Relaxed structures: Fm-3m NaBr(100) on F-43m TiCoSb(100)

2 cells of NaBr(100) on 2 of TiCoSb(100), with [010] along [001]; the film is strained by −0.9% and −0.9% in the plane and +0.6% along its normal. The learned potential PET-MAD placed the film on the substrate, for up to three pairs of terminations. DFT then relaxed up to 6 Å on each side of the interface, with the rest of the substrate held and the rest of the film rigid, and the same atoms of each slab alone.

The interface (14 Br, 16 Co, 14 Na, 16 Sb and 16 Ti atoms), relaxed in r2SCAN+rVV10:
76
Lattice="4.1292 4.1292 0 -4.1292 4.1292 0 0 0 56" pbc="T T F"
Co 0.001 6.198 6.774
Sb -0.003 0.21 7.806
Sb -0.001 3.927 7.812
Ti -1.872 6.199 8.061
Ti 1.872 6.199 8.059
Co -2.065 4.131 9.401
Co 2.064 4.13 9.401
Ti 0.001 0 10.81
Ti 0.001 4.132 10.81
Sb 2.065 2.064 10.882
Sb 2.061 6.194 10.88
Co 0 2.065 12.303
Co 0 6.194 12.303
Sb 0 0 13.763
Ti -2.065 2.065 13.763
Ti 2.065 2.065 13.763
Sb 0 4.129 13.763
Co -2.065 4.129 15.223
Co 2.065 4.129 15.223
Ti 0 0 16.683
Sb -2.065 2.065 16.683
Sb 2.065 2.065 16.683
Ti 0 4.129 16.683
Co 0 2.065 18.143
Co 0 6.194 18.143
Sb 0 0 19.603
Ti -2.065 2.065 19.603
Ti 2.065 2.065 19.603
Sb 0 4.129 19.603
Co -2.065 4.129 21.063
Co 2.065 4.129 21.063
Ti 0 0 22.522
Sb -2.065 2.065 22.522
Sb 2.065 2.065 22.522
Ti 0 4.129 22.522
Co 0 2.065 23.982
Co 0 6.194 23.982
Sb -0.001 4.133 25.426
Sb -0.001 8.254 25.426
Ti -2.057 2.064 25.455
Ti 2.056 2.064 25.455
Co -2.065 4.128 26.88
Co 2.064 4.128 26.88
Ti -0.001 0.106 28.324
Ti -0.001 4.02 28.324
Sb -1.933 6.192 28.396
Sb 1.931 6.192 28.396
Co -0.002 2.064 29.566
Br -0.002 0.141 31.397
Br -0.003 3.976 31.4
Na -1.879 6.187 31.485
Na 1.874 6.187 31.484
Na -0.002 0.035 34.385
Na -0.002 4.072 34.386
Br -2.026 6.183 34.402
Br 2.022 6.183 34.402
Br -0.001 4.117 37.355
Na -2.065 6.182 37.355
Na 2.064 6.182 37.355
Br -0.001 8.247 37.355
Na -0.001 4.117 40.317
Br -2.065 6.182 40.317
Br 2.064 6.182 40.317
Na -0.001 8.247 40.317
Br -0.001 4.117 43.278
Na -2.065 6.182 43.278
Na 2.064 6.182 43.278
Br -0.001 8.247 43.278
Br -2.065 6.179 46.221
Br 2.064 6.179 46.221
Na 0.007 4.119 46.259
Na 0.007 8.248 46.259
Na -2.062 6.179 49.129
Na 2.067 6.179 49.129
Br 0.001 4.112 49.264
Br 0.001 8.241 49.264

The strained slab of Fm-3m NaBr(100) alone (14 Br and 14 Na atoms), relaxed in r2SCAN+rVV10:
28
Lattice="4.1292 4.1292 0 -4.1292 4.1292 0 0 0 32" pbc="T T F"
Br 0.007 4.102 7.058
Br 0.007 8.232 7.056
Na -2.053 6.168 7.192
Na 2.07 6.168 7.192
Na 0.005 4.104 10.048
Na 0.005 8.235 10.047
Br -2.062 6.168 10.095
Br 2.07 6.169 10.096
Br 0.005 4.109 13.035
Na -2.059 6.174 13.035
Na 2.07 6.174 13.035
Br 0.005 8.238 13.035
Na 0.005 4.109 15.997
Br -2.059 6.174 15.997
Br 2.07 6.174 15.997
Na 0.005 8.238 15.997
Br 0.005 4.109 18.958
Na -2.059 6.174 18.958
Na 2.07 6.174 18.958
Br 0.005 8.238 18.958
Na 0.013 4.111 21.939
Br -2.059 6.171 21.901
Br 2.07 6.171 21.901
Na 0.013 8.24 21.939
Na -2.057 6.17 24.809
Na 2.073 6.17 24.809
Br 0.007 4.104 24.944
Br 0.007 8.233 24.944
